Relaxed surfaces of Ti9C6O6Cs (C2/m)

Miller indices refer to the conventional cell with roughly a = 5.2 Å, b = 9.0 Å, c = 12.3 Å, beta = 98.2°. A slab's termination, or an adsorbate's site, needn't be the most stable one. Unless it was free, the lattice is the bulk crystal's, which may come from another functional.

A (001) slab with Cs beyond the crystal's formula (6 C, 2 Cs, 6 O and 9 Ti atoms), relaxed in r2SCAN:
23
Lattice="5.2255 0 0 2.6123 4.5256 0 0 0 28.5907" pbc="T T F"
Cs 3.482 3.02 8.51
O 4.348 1.519 10.739
O 1.749 3.021 10.739
O 4.347 4.521 10.739
Ti 5.219 0.012 11.789
Ti 2.606 1.505 11.79
Ti 5.232 3.021 11.79
C 3.481 0.003 13.022
C 6.094 1.512 13.022
C 3.482 3.02 13.024
Ti 1.737 0.002 14.295
Ti 4.352 1.512 14.295
Ti 6.968 3.022 14.295
C 5.223 0.004 15.567
C 2.61 1.512 15.569
C 5.224 3.021 15.569
Ti 3.473 0.003 16.8
Ti 6.099 1.519 16.8
Ti 3.486 3.012 16.802
O 1.731 0.003 17.851
O 4.357 1.505 17.851
O 6.97 3.028 17.851
Cs 5.223 0.004 20.081

A (001) slab (12 C, 2 Cs, 12 O and 18 Ti atoms), relaxed in r2SCAN:
44
Lattice="5.2255 0 0 0.0009 9.0513 0 0 0 28.5907" pbc="T T F"
Cs 4.352 7.558 8.497
O 0.87 1.498 10.783
O 3.483 3.019 10.781
O 0.87 4.542 10.779
O 3.489 6.059 10.76
O 0.863 7.548 10.76
O 3.49 9.035 10.765
Ti 2.618 1.516 11.736
Ti 0.014 3.02 11.719
Ti 2.623 4.526 11.725
Ti 0.007 0.015 11.796
Ti 0.013 6.029 11.788
Ti 2.605 7.548 11.799
C 1.743 0.004 13.037
C 4.357 1.512 13.025
C 1.747 3.02 13.011
C 4.356 4.529 13.017
C 1.743 6.038 13.028
C 4.354 7.547 13.044
Ti 3.481 0.006 14.312
Ti 0.873 1.512 14.295
Ti 3.491 3.018 14.278
Ti 0.881 4.525 14.279
Ti 3.486 6.038 14.295
Ti 0.866 7.551 14.312
C 2.619 4.528 15.546
C 5.225 0.004 15.58
C 2.615 1.512 15.565
C 0.003 3.02 15.554
C 0.004 6.037 15.563
C 2.616 7.546 15.574
Ti 1.739 3.009 16.795
Ti 4.368 4.527 16.791
Ti 1.734 6.047 16.803
Ti 1.732 0.004 16.872
Ti 4.354 1.508 16.855
Ti 4.349 7.55 16.865
O 3.488 0.005 17.81
O 0.877 1.526 17.808
O 3.483 3.04 17.826
O 0.884 4.527 17.831
O 3.483 6.016 17.83
O 0.877 7.534 17.811
Cs 2.62 4.517 20.093
